Relaxed structures from a DFT study of N on O's site in GeO2 (P42/mnm)

They can include metastable forms and reference structures, such as a clean host or a free molecule. Learned potentials proposed many of the starting structures, and made any amorphous part.

A periodic cell (Ge48NO95, net moment 1 μB), relaxed in HSE06:
144
Lattice="0 8.8155 8.5845 8.8155 0 -8.5845 0 8.8155 -8.5845" pbc="T T T"
N 7.478 7.478 -14.307
O 7.971 9.685 -12.866
Ge 6.613 11.021 -12.875
O 7.463 7.463 -11.427
Ge 4.407 8.817 -11.444
Ge 8.812 8.812 -11.441
O 5.759 10.166 -11.445
O 7.462 11.877 -11.443
Ge 8.814 13.223 -11.445
O 7.961 5.26 -10.014
Ge 6.614 6.614 -10.007
O 5.26 7.962 -10.014
O 3.554 9.669 -10.015
O 7.963 9.672 -10.011
Ge 6.612 11.02 -10.014
O 5.26 12.368 -10.016
O 7.961 14.076 -10.016
O 7.462 3.062 -8.586
Ge 4.407 4.407 -8.584
Ge 8.814 4.408 -8.584
O 5.758 5.758 -8.582
O 3.062 7.462 -8.586
O 7.466 7.466 -8.578
Ge 4.407 8.815 -8.584
O 5.759 10.164 -8.585
O 7.464 11.874 -8.583
O 7.971 0.869 -7.163
Ge 6.613 2.205 -7.155
O 5.26 3.553 -7.152
O 3.553 5.26 -7.152
O 7.962 5.261 -7.153
Ge 2.205 6.614 -7.155
Ge 6.611 6.612 -7.151
O 0.869 7.971 -7.163
O 5.261 7.962 -7.153
O 3.554 9.67 -7.154
O 7.962 9.67 -7.152
Ge 2.207 11.023 -7.158
Ge 6.609 11.019 -7.154
O 5.256 12.363 -7.157
O 7.964 14.072 -7.151
Ge 6.597 15.413 -7.169
O 5.764 1.343 -5.722
O 3.057 3.057 -5.722
O 7.465 3.059 -5.722
Ge 4.407 4.407 -5.722
O 1.343 5.765 -5.722
O 5.757 5.758 -5.722
O 3.058 7.465 -5.722
O 7.465 7.465 -5.722
Ge 0.026 8.842 -5.722
Ge 4.408 8.816 -5.722
O 1.357 10.173 -5.722
O 5.757 10.165 -5.722
O 3.057 11.872 -5.722
O 7.463 11.871 -5.722
Ge 4.405 13.221 -5.722
O 5.736 14.551 -5.722
O 3.553 0.856 -4.291
Ge 2.204 2.204 -4.292
O 0.856 3.553 -4.291
O 5.26 3.553 -4.292
O 3.553 5.261 -4.292
O 7.962 5.261 -4.292
Ge 2.205 6.614 -4.29
Ge 6.611 6.612 -4.294
O 0.869 7.971 -4.282
O 5.261 7.962 -4.292
O 3.554 9.67 -4.291
O 7.962 9.67 -4.293
Ge 2.207 11.023 -4.286
Ge 6.609 11.019 -4.291
O 0.854 12.369 -4.291
O 5.256 12.363 -4.288
O 3.547 14.072 -4.288
O 7.964 14.072 -4.294
Ge 2.203 15.425 -4.291
Ge 6.597 15.413 -4.276
O 5.257 16.779 -4.294
O 3.057 3.057 -2.862
Ge 0.002 4.408 -2.859
Ge 4.407 4.407 -2.861
O 1.35 5.759 -2.861
O 5.758 5.758 -2.863
O 3.062 7.462 -2.859
O 7.466 7.466 -2.867
Ge 4.407 8.815 -2.861
O 1.352 10.167 -2.858
O 5.759 10.164 -2.86
O 3.057 11.872 -2.857
O 7.464 11.874 -2.862
Ge 4.403 13.219 -2.859
O 1.348 14.574 -2.86
O 5.754 14.57 -2.854
O 3.058 16.28 -2.862
Ge 2.202 2.202 -1.432
O 0.854 3.554 -1.431
O 3.553 5.26 -1.431
Ge 2.204 6.612 -1.429
Ge 6.614 6.614 -1.438
O 0.856 7.964 -1.426
O 5.26 7.962 -1.431
O 3.554 9.669 -1.43
O 7.963 9.671 -1.434
Ge 2.202 11.017 -1.428
Ge 6.612 11.02 -1.431
O 0.854 12.369 -1.43
O 5.26 12.368 -1.429
O 3.553 14.075 -1.429
Ge 2.204 15.428 -1.431
O 0.856 16.779 -1.434
O 1.352 1.352 -0.002
O 3.057 3.057 -0.003
Ge 4.403 4.404 -0.001
O 1.348 5.759 0
O 5.754 5.754 -0.007
O 3.058 7.465 0.002
O 7.463 7.463 -0.018
Ge 0 8.816 0.003
Ge 4.407 8.817 -0.001
Ge 8.812 8.812 -0.004
O 1.35 10.166 0.003
O 5.759 10.166 0
O 3.057 11.872 0.001
Ge 0.002 13.223 -0.001
O 1.35 14.574 0
O 0.854 3.554 1.43
O 3.547 5.256 1.427
Ge 2.203 6.609 1.43
O 0.854 7.962 1.432
O 5.257 7.964 1.434
O 3.553 9.671 1.431
Ge 2.204 11.02 1.432
O 0.856 12.368 1.431
Ge 0 4.408 2.862
O 1.349 5.758 2.862
O 3.055 7.463 2.862
Ge 0 8.816 2.862
Ge 4.397 8.818 2.862
O 1.351 10.166 2.862
Ge 0.002 13.212 2.862
O 0.854 7.962 4.292
Ge 0 8.816 5.721
O 1.35 10.166 5.721

A periodic cell (Ge48NO95, charge -1), relaxed in HSE06:
144
Lattice="0 8.8155 8.5845 8.8155 0 -8.5845 0 8.8155 -8.5845" pbc="T T T"
O 7.421 7.462 -14.291
O 7.971 9.66 -12.893
Ge 6.62 11.011 -12.881
Ge 8.814 4.411 -11.445
O 7.461 7.465 -11.447
Ge 4.405 8.817 -11.446
O 5.761 10.165 -11.449
O 7.467 11.87 -11.449
Ge 8.814 13.226 -11.446
O 7.961 5.268 -10.015
Ge 6.612 6.616 -10.017
O 5.272 7.969 -10.021
O 3.559 9.674 -10.018
O 7.963 9.669 -10.019
Ge 6.613 11.018 -10.016
O 5.264 12.367 -10.018
O 7.957 14.073 -10.018
O 7.458 3.072 -8.589
Ge 4.397 4.418 -8.577
Ge 8.811 4.409 -8.584
O 5.76 5.764 -8.586
O 3.093 7.444 -8.609
O 7.467 7.468 -8.584
Ge 4.401 8.806 -8.587
O 5.759 10.164 -8.585
O 3.069 11.883 -8.581
O 7.467 11.873 -8.585
O 5.748 14.562 -8.581
Ge 0.032 8.784 -8.548
O 7.928 0.888 -7.153
Ge 6.617 2.198 -7.153
O 5.26 3.556 -7.153
O 3.546 5.27 -7.153
O 7.96 5.269 -7.153
Ge 6.608 6.615 -7.153
Ge 2.136 6.68 -7.153
N 0.85 7.965 -7.153
O 5.269 7.967 -7.153
O 3.555 9.665 -7.153
O 7.962 9.669 -7.153
Ge 2.201 11.015 -7.153
Ge 6.611 11.021 -7.153
O 5.264 12.367 -7.153
O 7.966 14.076 -7.153
Ge 6.616 15.43 -7.153
Ge 0.032 8.784 -5.758
O 5.744 1.358 -5.718
O 3.052 3.056 -5.721
O 7.458 3.072 -5.718
Ge 4.397 4.418 -5.73
Ge 8.811 4.409 -5.722
O 1.372 5.723 -5.697
O 5.759 5.764 -5.721
O 3.093 7.444 -5.697
O 7.467 7.468 -5.723
Ge 4.401 8.806 -5.72
O 1.354 10.21 -5.707
O 5.759 10.164 -5.721
O 3.069 11.883 -5.725
O 7.467 11.873 -5.721
Ge 4.408 13.223 -5.723
O 5.748 14.562 -5.725
O 5.262 3.554 -4.296
O 3.559 5.257 -4.283
O 7.96 5.268 -4.291
Ge 2.206 6.609 -4.291
Ge 6.612 6.616 -4.29
O 0.862 7.954 -4.272
O 5.272 7.969 -4.286
O 3.559 9.674 -4.289
O 7.963 9.669 -4.287
Ge 2.206 11.03 -4.294
Ge 6.613 11.018 -4.291
O 0.855 12.383 -4.289
O 5.264 12.367 -4.288
O 3.556 14.076 -4.29
O 7.957 14.073 -4.289
Ge 6.602 15.426 -4.294
O 5.248 16.777 -4.289
O 3.058 3.058 -2.861
Ge 4.413 4.403 -2.865
O 1.353 5.754 -2.856
O 5.758 5.758 -2.861
O 3.062 7.463 -2.856
O 7.461 7.465 -2.86
Ge 0.001 8.815 -2.874
Ge 4.405 8.817 -2.86
O 1.351 10.17 -2.862
O 5.761 10.165 -2.857
O 3.058 11.874 -2.862
O 7.467 11.87 -2.857
Ge 4.413 13.219 -2.857
O 1.353 14.57 -2.866
O 5.758 14.574 -2.862
O 3.062 16.278 -2.866
O 0.862 16.77 -1.45
Ge 2.205 2.214 -1.428
O 0.855 3.568 -1.433
O 3.556 5.26 -1.432
Ge 2.204 6.611 -1.431
Ge 6.602 6.61 -1.428
O 0.853 7.963 -1.431
O 5.248 7.961 -1.433
O 3.548 9.671 -1.431
O 7.971 9.66 -1.414
Ge 2.2 11.019 -1.432
Ge 6.62 11.011 -1.425
O 0.847 12.36 -1.436
O 5.262 12.37 -1.426
O 3.559 14.072 -1.439
Ge 2.206 15.425 -1.432
O 1.353 1.394 -0.015
Ge 4.408 4.408 0.001
O 1.348 5.762 0.001
O 3.054 7.468 0.001
O 7.421 7.462 -0.016
Ge 0 8.816 -0.002
Ge 4.407 8.82 0
O 1.348 10.165 0.001
O 5.744 10.173 -0.004
O 3.052 11.872 -0.002
Ge 0.01 13.23 -0.003
O 1.372 14.538 -0.025
O 0.854 3.567 1.431
O 3.551 5.265 1.431
Ge 2.204 6.611 1.431
O 0.853 7.963 1.431
O 5.249 7.962 1.431
O 3.547 9.671 1.431
Ge 2.201 11.023 1.431
O 0.849 12.363 1.431
O 1.348 5.762 2.862
O 3.054 7.468 2.862
Ge 0 8.816 2.865
Ge 4.407 8.82 2.862
O 1.348 10.165 2.862
Ge 0.01 13.23 2.865
Ge 2.204 6.611 4.293
O 0.853 7.963 4.293
O 3.548 9.671 4.293
Ge 2.2 11.019 4.295
O 0.847 12.36 4.299
Ge 0.001 8.815 5.737
O 1.351 10.17 5.725

A periodic cell (Ge48NO95, net moment 1 μB), relaxed in DD-r2SCAN (24.9% exact exchange):
144
Lattice="0 8.7384 8.5328 8.7384 0 -8.5328 0 8.7384 -8.5328" pbc="T T T"
N 7.415 7.416 -14.22
O 7.899 9.605 -12.788
Ge 6.555 10.925 -12.796
O 7.4 7.401 -11.358
Ge 4.369 8.741 -11.374
Ge 8.735 8.736 -11.372
O 5.706 10.074 -11.376
O 7.399 11.777 -11.373
Ge 8.737 13.108 -11.375
O 7.889 5.218 -9.953
O 5.217 7.89 -9.953
O 3.52 9.588 -9.954
O 7.891 9.59 -9.95
Ge 6.554 10.924 -9.953
O 5.216 12.258 -9.955
O 7.889 13.956 -9.954
Ge 6.556 6.557 -9.946
O 7.399 3.039 -8.534
Ge 4.368 4.369 -8.531
Ge 8.737 4.37 -8.532
O 5.705 5.706 -8.529
O 3.038 7.4 -8.534
O 7.403 7.404 -8.526
Ge 4.369 8.738 -8.532
O 5.705 10.073 -8.533
O 7.402 11.773 -8.53
O 7.899 0.866 -7.119
Ge 6.555 2.187 -7.111
O 5.217 3.52 -7.109
O 3.518 5.218 -7.109
O 7.889 5.218 -7.109
Ge 2.186 6.557 -7.111
Ge 6.553 6.554 -7.107
O 0.865 7.9 -7.119
O 5.217 7.89 -7.109
O 3.52 9.588 -7.11
O 7.889 9.589 -7.108
Ge 2.188 10.927 -7.115
Ge 6.551 10.923 -7.11
O 5.212 12.252 -7.114
O 7.891 13.952 -7.107
Ge 6.538 15.278 -7.125
O 5.712 1.329 -5.687
O 3.033 3.034 -5.687
O 7.402 3.036 -5.687
Ge 4.368 4.369 -5.687
O 1.328 5.713 -5.687
O 5.704 5.705 -5.687
O 3.034 7.403 -5.687
O 7.402 7.403 -5.687
Ge 4.369 8.739 -5.687
Ge 0.028 8.768 -5.687
O 1.344 10.083 -5.687
O 5.704 10.074 -5.687
O 3.032 11.772 -5.687
O 7.4 11.77 -5.687
Ge 4.365 13.105 -5.687
O 5.682 14.422 -5.687
O 3.519 0.852 -4.265
Ge 2.184 2.186 -4.265
O 0.851 3.52 -4.265
O 5.217 3.52 -4.266
O 3.518 5.218 -4.266
O 7.889 5.218 -4.266
Ge 2.186 6.557 -4.263
Ge 6.553 6.554 -4.267
O 0.865 7.9 -4.255
O 5.217 7.89 -4.266
O 3.52 9.588 -4.264
O 7.889 9.589 -4.266
Ge 2.188 10.927 -4.259
Ge 6.551 10.923 -4.264
O 0.849 12.259 -4.264
O 5.212 12.252 -4.261
O 3.513 13.952 -4.261
O 7.891 13.952 -4.268
Ge 2.183 15.29 -4.264
O 5.212 16.63 -4.268
Ge 6.538 15.278 -4.249
O 3.032 3.033 -2.844
Ge 0.001 4.37 -2.842
Ge 4.368 4.369 -2.843
O 1.335 5.707 -2.843
O 5.705 5.706 -2.845
O 3.038 7.4 -2.84
O 7.403 7.404 -2.849
Ge 4.369 8.738 -2.843
O 1.337 10.077 -2.84
O 5.705 10.073 -2.842
O 3.032 11.772 -2.839
O 7.402 11.773 -2.844
Ge 4.365 13.104 -2.841
O 1.334 14.445 -2.842
O 5.701 14.44 -2.835
O 3.034 16.141 -2.844
Ge 2.182 2.183 -1.423
O 0.849 3.521 -1.422
O 3.518 5.217 -1.422
Ge 2.185 6.555 -1.42
Ge 6.556 6.557 -1.429
O 0.851 7.892 -1.417
O 5.217 7.89 -1.422
O 3.52 9.588 -1.42
O 7.891 9.59 -1.424
Ge 2.182 10.922 -1.419
Ge 6.554 10.924 -1.422
O 0.849 12.259 -1.42
O 5.216 12.258 -1.42
O 3.518 13.955 -1.42
Ge 2.185 15.293 -1.422
O 0.851 16.63 -1.424
O 1.337 1.338 -0.002
O 3.032 3.034 -0.003
Ge 4.365 4.366 0
O 1.334 5.706 0
O 5.701 5.702 -0.007
O 3.034 7.403 0.002
O 7.4 7.401 -0.017
Ge 0 8.74 0.003
Ge 4.369 8.741 0
Ge 8.735 8.736 -0.003
O 1.336 10.075 0.004
O 5.706 10.074 0.001
O 3.032 11.772 0.002
Ge 0.001 13.108 0
O 1.335 14.445 0.001
O 0.849 3.521 1.423
O 3.513 5.213 1.419
Ge 2.183 6.552 1.423
O 0.849 7.89 1.424
O 5.212 7.892 1.426
O 3.519 9.59 1.423
Ge 2.184 10.924 1.424
O 0.851 12.258 1.423
Ge 0 4.37 2.845
O 1.335 5.705 2.845
O 3.031 7.401 2.845
Ge 0 8.739 2.845
Ge 4.358 8.741 2.845
O 1.336 10.075 2.845
Ge 0.002 13.097 2.845
O 0.849 7.89 4.266
Ge 0 8.74 5.688
O 1.336 10.075 5.687

A periodic cell (Ge48NO95, charge -1), relaxed in DD-r2SCAN (24.9% exact exchange):
144
Lattice="0 8.7384 8.5328 8.7384 0 -8.5328 0 8.7384 -8.5328" pbc="T T T"
O 7.359 7.401 -14.204
O 7.898 9.578 -12.815
Ge 6.562 10.914 -12.804
Ge 8.737 4.372 -11.376
O 7.399 7.402 -11.378
Ge 4.366 8.739 -11.377
O 5.708 10.073 -11.38
O 7.404 11.769 -11.38
Ge 8.737 13.11 -11.377
O 7.888 5.224 -9.955
Ge 6.554 6.557 -9.957
O 5.229 7.897 -9.961
O 3.525 9.591 -9.957
O 7.89 9.586 -9.959
Ge 6.555 10.921 -9.956
O 5.221 12.256 -9.958
O 7.885 13.952 -9.957
O 3.071 7.379 -8.558
O 7.395 3.047 -8.536
Ge 4.359 4.379 -8.526
Ge 8.735 4.37 -8.532
O 5.706 5.71 -8.534
O 7.404 7.404 -8.532
Ge 0.032 8.706 -8.496
Ge 4.363 8.729 -8.535
O 5.706 10.072 -8.533
O 3.044 11.78 -8.529
O 7.404 11.771 -8.533
Ge 4.37 13.107 -8.532
O 5.696 14.432 -8.529
O 7.857 0.881 -7.11
Ge 6.558 2.18 -7.11
O 5.216 3.522 -7.11
O 3.512 5.226 -7.11
O 7.888 5.224 -7.11
Ge 2.124 6.614 -7.11
Ge 6.55 6.556 -7.11
N 0.848 7.89 -7.11
O 5.226 7.895 -7.11
O 3.521 9.582 -7.11
O 7.89 9.586 -7.11
Ge 2.181 10.917 -7.11
Ge 6.553 10.923 -7.11
O 5.22 12.256 -7.11
O 7.894 13.955 -7.11
Ge 6.56 15.296 -7.11
O 5.691 1.343 -5.684
O 3.028 3.032 -5.686
O 7.395 3.047 -5.684
Ge 4.359 4.379 -5.694
Ge 8.735 4.37 -5.688
O 1.359 5.667 -5.662
O 5.706 5.71 -5.686
O 3.071 7.379 -5.662
O 7.404 7.404 -5.688
Ge 0.032 8.706 -5.724
Ge 4.363 8.729 -5.685
O 1.337 10.118 -5.672
O 5.706 10.072 -5.687
O 3.044 11.78 -5.691
O 7.404 11.771 -5.687
Ge 4.37 13.107 -5.689
O 5.696 14.432 -5.691
O 5.219 3.519 -4.27
O 3.526 5.212 -4.256
O 7.888 5.224 -4.265
Ge 2.187 6.551 -4.265
Ge 6.554 6.557 -4.264
O 5.229 7.897 -4.26
O 3.525 9.591 -4.263
O 7.89 9.586 -4.261
Ge 2.186 10.932 -4.268
Ge 6.555 10.921 -4.265
O 0.85 12.272 -4.263
O 5.221 12.256 -4.263
O 3.522 13.955 -4.264
O 7.885 13.952 -4.263
Ge 2.185 15.291 -4.265
Ge 6.544 15.291 -4.268
O 5.205 16.627 -4.263
O 0.857 7.881 -4.246
Ge 0.001 8.737 -2.857
O 3.034 3.033 -2.843
Ge 4.374 4.364 -2.847
O 1.339 5.7 -2.839
O 5.705 5.704 -2.843
O 3.038 7.399 -2.839
O 7.399 7.402 -2.842
Ge 4.366 8.739 -2.843
O 1.336 10.077 -2.845
O 5.708 10.073 -2.84
O 3.034 11.771 -2.844
O 7.404 11.769 -2.84
Ge 4.374 13.102 -2.841
O 1.339 14.439 -2.849
O 5.705 14.443 -2.844
O 3.038 16.137 -2.849
Ge 2.186 2.193 -1.419
O 0.85 3.533 -1.424
O 3.522 5.216 -1.423
Ge 2.185 6.553 -1.422
Ge 6.544 6.552 -1.419
O 0.848 7.89 -1.422
O 5.205 7.888 -1.424
O 3.514 9.588 -1.422
O 7.898 9.578 -1.406
Ge 2.181 10.922 -1.424
Ge 6.562 10.914 -1.416
O 0.841 12.248 -1.428
O 5.219 12.258 -1.418
O 3.526 13.951 -1.431
Ge 2.187 15.289 -1.423
O 0.857 16.62 -1.441
O 1.337 1.379 -0.016
O 1.334 5.708 0.001
O 3.03 7.404 0.001
O 7.359 7.401 -0.016
Ge 0 8.738 -0.003
Ge 4.368 8.742 0
O 1.333 10.073 0
O 5.691 10.081 -0.004
O 3.028 11.77 -0.001
Ge 0.009 13.113 -0.002
O 1.359 14.405 -0.026
O 0.849 3.532 1.423
O 3.518 5.22 1.423
Ge 2.185 6.553 1.423
O 0.848 7.89 1.423
O 5.206 7.889 1.423
O 3.514 9.588 1.423
Ge 2.182 10.926 1.423
O 0.843 12.251 1.423
O 1.334 5.708 2.845
O 3.03 7.404 2.845
Ge 0 8.738 2.848
Ge 4.368 8.742 2.845
O 1.333 10.073 2.845
Ge 0.009 13.113 2.848
O 0.848 7.89 4.268
O 3.514 9.588 4.267
Ge 2.181 10.922 4.269
O 0.841 12.248 4.273
Ge 0.001 8.737 5.702
O 1.336 10.077 5.69

A periodic cell (Ge48NO95, net moment 1 μB), relaxed in r2SCAN:
144
Lattice="0 8.8232 8.6103 8.8232 0 -8.6103 0 8.8232 -8.6103" pbc="T T T"
N 7.485 7.486 -14.349
O 7.976 9.695 -12.904
Ge 6.619 11.031 -12.913
O 7.471 7.472 -11.461
Ge 4.411 8.826 -11.478
Ge 8.82 8.821 -11.474
O 5.762 10.174 -11.479
O 7.469 11.89 -11.477
Ge 8.822 13.236 -11.479
O 7.967 5.267 -10.043
Ge 6.62 6.621 -10.037
O 5.266 7.968 -10.043
O 3.555 9.68 -10.045
O 7.969 9.682 -10.04
Ge 6.618 11.03 -10.043
O 5.266 12.379 -10.045
O 7.967 14.09 -10.045
O 7.469 3.066 -8.612
Ge 4.411 4.412 -8.609
Ge 8.822 4.412 -8.609
O 5.762 5.763 -8.607
O 3.065 7.47 -8.612
O 7.473 7.474 -8.603
Ge 4.411 8.823 -8.609
O 5.762 10.172 -8.61
O 7.472 11.887 -8.608
O 7.976 0.872 -7.184
Ge 6.619 2.208 -7.176
O 5.266 3.555 -7.173
O 3.554 5.267 -7.173
O 7.967 5.267 -7.173
Ge 2.207 6.62 -7.176
Ge 6.617 6.618 -7.172
O 0.871 7.977 -7.184
O 5.266 7.968 -7.173
O 3.555 9.68 -7.175
O 7.967 9.68 -7.173
Ge 2.208 11.033 -7.179
Ge 6.615 11.029 -7.175
O 5.261 12.373 -7.178
O 7.969 14.086 -7.171
Ge 6.605 15.429 -7.188
O 5.768 1.344 -5.739
O 3.061 3.062 -5.739
O 7.472 3.063 -5.739
Ge 4.411 4.412 -5.739
O 1.343 5.769 -5.739
O 5.761 5.762 -5.739
O 3.062 7.473 -5.739
O 7.472 7.473 -5.739
Ge 0.023 8.848 -5.739
Ge 4.411 8.824 -5.739
O 1.356 10.18 -5.739
O 5.761 10.173 -5.739
O 3.06 11.884 -5.739
O 7.471 11.883 -5.739
Ge 4.408 13.233 -5.739
O 5.739 14.563 -5.739
O 3.554 0.859 -4.303
Ge 2.206 2.207 -4.304
O 0.858 3.555 -4.303
O 5.266 3.555 -4.305
O 3.554 5.267 -4.305
O 7.967 5.267 -4.305
Ge 2.207 6.62 -4.302
Ge 6.617 6.618 -4.306
O 0.871 7.977 -4.294
O 5.266 7.968 -4.305
O 3.555 9.68 -4.303
O 7.967 9.68 -4.305
Ge 2.208 11.033 -4.299
Ge 6.615 11.029 -4.303
O 0.855 12.379 -4.303
O 5.261 12.373 -4.3
O 3.548 14.086 -4.3
O 7.969 14.086 -4.307
Ge 2.205 15.439 -4.303
Ge 6.605 15.429 -4.29
O 5.262 16.794 -4.307
O 3.061 3.062 -2.869
Ge 0.002 4.412 -2.867
Ge 4.411 4.412 -2.869
O 1.35 5.763 -2.868
O 5.762 5.763 -2.871
O 3.065 7.47 -2.866
O 7.473 7.474 -2.875
Ge 4.411 8.823 -2.869
O 1.351 10.176 -2.866
O 5.762 10.173 -2.868
O 3.06 11.885 -2.865
O 7.472 11.887 -2.87
Ge 4.408 13.232 -2.868
O 1.348 14.587 -2.868
O 5.759 14.583 -2.863
O 3.062 16.296 -2.87
Ge 2.204 2.205 -1.436
O 0.855 3.556 -1.434
O 3.554 5.267 -1.435
Ge 2.206 6.619 -1.433
Ge 6.62 6.621 -1.441
O 0.858 7.97 -1.43
O 5.266 7.968 -1.435
O 3.555 9.68 -1.433
O 7.969 9.682 -1.438
Ge 2.204 11.028 -1.432
Ge 6.618 11.03 -1.435
O 0.855 12.38 -1.433
O 5.266 12.379 -1.433
O 3.554 14.09 -1.433
Ge 2.206 15.442 -1.435
O 0.858 16.793 -1.438
O 1.351 1.352 -0.002
O 3.06 3.061 -0.002
Ge 4.408 4.409 0
O 1.348 5.763 0
O 5.759 5.76 -0.005
O 3.062 7.473 0.003
O 7.471 7.472 -0.017
Ge 0 8.824 0.004
Ge 4.411 8.826 0
Ge 8.82 8.821 -0.004
O 1.35 10.174 0.003
O 5.762 10.174 0.001
O 3.06 11.885 0.002
Ge 0.002 13.235 0
O 1.35 14.586 0.001
O 0.855 3.556 1.435
O 3.548 5.262 1.432
Ge 2.205 6.616 1.436
O 0.856 7.968 1.437
O 5.262 7.97 1.439
O 3.554 9.682 1.436
Ge 2.206 11.03 1.436
O 0.858 12.378 1.436
Ge 0 4.412 2.871
O 1.349 5.762 2.871
O 3.059 7.472 2.871
Ge 0 8.824 2.871
Ge 4.4 8.827 2.871
O 1.351 10.175 2.871
Ge 0.002 13.224 2.871
O 0.856 7.968 4.305
Ge 0 8.824 5.739
O 1.35 10.174 5.739

A periodic cell (Ge48NO95, charge -1), relaxed in r2SCAN:
144
Lattice="0 8.8232 8.6103 8.8232 0 -8.6103 0 8.8232 -8.6103" pbc="T T T"
O 7.429 7.47 -14.334
O 7.977 9.669 -12.932
Ge 6.626 11.02 -12.92
Ge 8.822 4.414 -11.479
O 7.469 7.472 -11.482
Ge 4.409 8.824 -11.481
O 5.765 10.172 -11.484
O 7.474 11.881 -11.484
Ge 8.822 13.237 -11.481
O 5.278 7.974 -10.051
O 7.966 5.273 -10.045
Ge 6.618 6.621 -10.047
O 3.56 9.683 -10.048
O 7.969 9.678 -10.049
Ge 6.619 11.027 -10.046
O 5.27 12.376 -10.048
O 7.963 14.086 -10.048
O 7.466 3.075 -8.614
Ge 4.401 4.421 -8.603
Ge 8.819 4.412 -8.61
O 5.763 5.767 -8.612
O 3.098 7.45 -8.635
O 7.474 7.475 -8.61
Ge 0.033 8.79 -8.573
Ge 4.405 8.813 -8.613
O 5.762 10.171 -8.611
O 3.073 11.893 -8.607
O 7.475 11.884 -8.611
Ge 4.412 13.234 -8.609
O 5.753 14.573 -8.607
O 7.934 0.888 -7.175
Ge 6.623 2.2 -7.175
O 5.266 3.557 -7.175
O 3.547 5.276 -7.175
O 7.966 5.274 -7.175
Ge 6.614 6.62 -7.175
Ge 2.14 6.683 -7.175
N 0.853 7.97 -7.175
O 5.274 7.972 -7.175
O 3.557 9.674 -7.175
O 7.968 9.678 -7.175
Ge 2.203 11.024 -7.175
Ge 6.617 11.029 -7.175
O 5.27 12.376 -7.175
O 7.972 14.089 -7.175
Ge 6.622 15.443 -7.175
Ge 0.033 8.79 -5.776
O 5.748 1.357 -5.735
O 3.056 3.06 -5.738
O 7.466 3.075 -5.735
Ge 4.401 4.421 -5.746
Ge 8.819 4.412 -5.74
O 1.373 5.725 -5.714
O 5.763 5.767 -5.738
O 3.098 7.45 -5.714
O 7.474 7.475 -5.74
Ge 4.405 8.813 -5.737
O 1.353 10.217 -5.724
O 5.762 10.171 -5.739
O 3.073 11.893 -5.742
O 7.475 11.884 -5.739
Ge 4.412 13.234 -5.74
O 5.753 14.573 -5.742
O 5.268 3.555 -4.309
O 3.561 5.262 -4.295
O 7.966 5.273 -4.304
Ge 2.209 6.614 -4.303
Ge 6.618 6.621 -4.302
O 0.864 7.959 -4.286
O 5.278 7.974 -4.298
O 3.56 9.683 -4.302
O 7.969 9.678 -4.3
Ge 2.207 11.038 -4.307
Ge 6.619 11.027 -4.304
O 0.857 12.392 -4.302
O 5.27 12.376 -4.301
O 3.558 14.089 -4.303
O 7.963 14.086 -4.302
Ge 2.206 15.44 -4.304
Ge 6.608 15.439 -4.307
O 5.254 16.789 -4.302
O 3.062 3.061 -2.869
Ge 4.417 4.406 -2.873
O 1.354 5.757 -2.865
O 5.762 5.761 -2.869
O 3.066 7.469 -2.865
O 7.469 7.472 -2.868
Ge 0.001 8.822 -2.883
Ge 4.409 8.824 -2.869
O 1.351 10.177 -2.871
O 5.765 10.172 -2.866
O 3.062 11.884 -2.87
O 7.474 11.881 -2.866
Ge 4.417 13.229 -2.866
O 1.354 14.58 -2.875
O 5.762 14.584 -2.87
O 3.066 16.293 -2.875
O 0.864 16.782 -1.453
Ge 2.207 2.215 -1.432
O 0.857 3.569 -1.437
O 3.558 5.265 -1.436
Ge 2.206 6.616 -1.435
Ge 6.608 6.616 -1.432
O 0.855 7.968 -1.435
O 5.254 7.966 -1.437
O 3.55 9.68 -1.435
O 7.977 9.669 -1.418
Ge 2.202 11.028 -1.437
Ge 6.626 11.02 -1.429
O 0.848 12.368 -1.441
O 5.268 12.378 -1.431
O 3.561 14.085 -1.444
Ge 2.209 15.437 -1.436
O 1.353 1.393 -0.016
O 1.348 5.765 0.001
O 3.058 7.474 0.001
O 7.429 7.47 -0.016
Ge 0 8.823 -0.003
Ge 4.411 8.827 0
O 1.348 10.172 0.001
O 5.748 10.181 -0.004
O 3.056 11.883 -0.002
Ge 0.01 13.241 -0.003
O 1.373 14.548 -0.025
O 0.856 3.568 1.436
O 3.553 5.27 1.436
Ge 2.206 6.616 1.436
O 0.855 7.968 1.436
O 5.255 7.966 1.436
O 3.549 9.68 1.436
Ge 2.203 11.032 1.436
O 0.851 12.372 1.436
O 1.348 5.765 2.87
O 3.058 7.474 2.87
Ge 0 8.823 2.874
Ge 4.411 8.827 2.871
O 1.348 10.172 2.871
Ge 0.01 13.241 2.874
O 0.855 7.968 4.307
O 3.55 9.68 4.306
Ge 2.202 11.028 4.308
O 0.848 12.368 4.312
O 1.351 10.177 5.742
Ge 0.001 8.822 5.754
